Relaxed point defects in InSb2Se (P-1)

Each is one defect in a periodic cell, named by the atoms that it adds and removes. Nearby atoms may have rearranged, and its site needn't be the most stable one. Unless it was free, the lattice is the bulk crystal's, which may come from another functional.

One In vacancy (In15Sb32Se16), relaxed in r2SCAN+rVV10:
63
Lattice="-7.3862 -6.8035 8.2092 9.1008 -4.6922 7.9628 13.152 -1.6185 25.0635" pbc="T T T"
Sb 1.365 -1.589 5.269
Se -0.391 -4.174 7.55
Se 3.709 -3.715 7.483
In 5.965 -3.849 8.951
In -2.483 -4.909 9.092
In 1.75 -4.463 9.115
Sb 5.655 -2.164 11.263
Sb 8.339 -5.456 11.505
Sb 4.009 -6.114 11.679
Sb -4.175 -7.014 11.789
Sb -0.019 -6.645 11.799
Sb 7.89 -2.951 12.868
Sb 3.814 -3.536 12.96
Sb 6.37 -6.79 13.151
Sb 2.186 -7.454 13.445
Sb -1.992 -7.856 13.462
In 10.256 -4.493 15.441
Se 4.563 -9.478 15.501
In 6.152 -5.213 15.615
Se 0.571 -10.05 15.651
In 1.99 -5.692 15.659
Se 5.769 -2.603 16.058
Se 12.382 -4.754 17.048
Se 8.328 -5.336 17.119
Se 4.155 -5.956 17.216
Se -0.003 -6.424 17.273
In 7.919 -2.686 17.642
Sb 10.682 -7.42 19.334
Sb 2.396 -8.395 19.363
Sb 6.569 -7.897 19.358
Sb 10.265 -3.974 20.338
Sb 6.099 -4.519 20.392
Sb 4.618 -9.149 21.032
Sb 8.764 -8.749 20.977
Sb 8.335 -5.222 22.027
Sb 12.42 -4.671 22.069
Sb 4.266 -5.785 22.179
In 6.965 -10.749 23.634
Se 10.785 -7.769 24.148
Se 2.529 -8.699 24.241
In 12.381 -2.741 24.234
Se 6.699 -8.162 24.286
Se 14.488 -3.522 25.534
In 12.924 -7.999 25.739
Se 10.233 -3.47 25.727
In 4.666 -8.94 25.844
In 8.863 -8.497 25.858
Sb 12.704 -5.873 27.636
Sb 16.824 -5.368 27.615
Sb 8.54 -6.426 27.802
Sb 11.134 -10.325 28.367
Sb 7.001 -10.333 28.56
Sb 14.888 -6.534 29.36
Sb 18.993 -6.021 29.382
Sb 6.656 -7.642 29.579
Sb 10.746 -6.658 29.6
Sb 9.154 -11.007 30.31
In 12.999 -8.438 32.091
In 17.236 -7.974 32.08
In 8.858 -8.998 32.353
Se 15.189 -8.695 33.643
Se 11.128 -9.172 33.814
Sb 13.55 -11.662 35.857
